Relaxed structures: Im-3m Cs(110) on Fd-3m La2Hf2O7(110)

6 cells of Cs(110) on 2 of La2Hf2O7(110), with [1-1-1] along [001]; the film is strained by +0.6% and +0.6% in the plane and −0.4% along its normal. The learned potential PET-MAD placed the film on the substrate, for up to three pairs of terminations. DFT then relaxed up to 6 Å on each side of the interface, with the rest of the substrate held and the rest of the film rigid, and the same atoms of each slab alone.

The strained slab of Im-3m Cs(110) alone (Cs18), relaxed in r2SCAN+rVV10:
18
Lattice="0 10.7363 0 -15.1834 0 0 0 0 22.4" pbc="T T F"
Cs -14.601 5.41 6.848
Cs -14.596 0.038 6.878
Cs -4.463 1.835 6.864
Cs -9.536 3.606 6.893
Cs -4.474 7.211 6.891
Cs -9.516 8.953 6.856
Cs -12.037 1.712 11.217
Cs -1.914 3.501 11.217
Cs -6.976 5.291 11.217
Cs -12.037 7.08 11.217
Cs -1.914 8.869 11.217
Cs -6.976 10.659 11.217
Cs -4.444 1.71 15.552
Cs -9.505 3.5 15.552
Cs -14.566 5.289 15.552
Cs -4.444 7.079 15.552
Cs -9.505 8.868 15.552
Cs -14.566 10.657 15.552
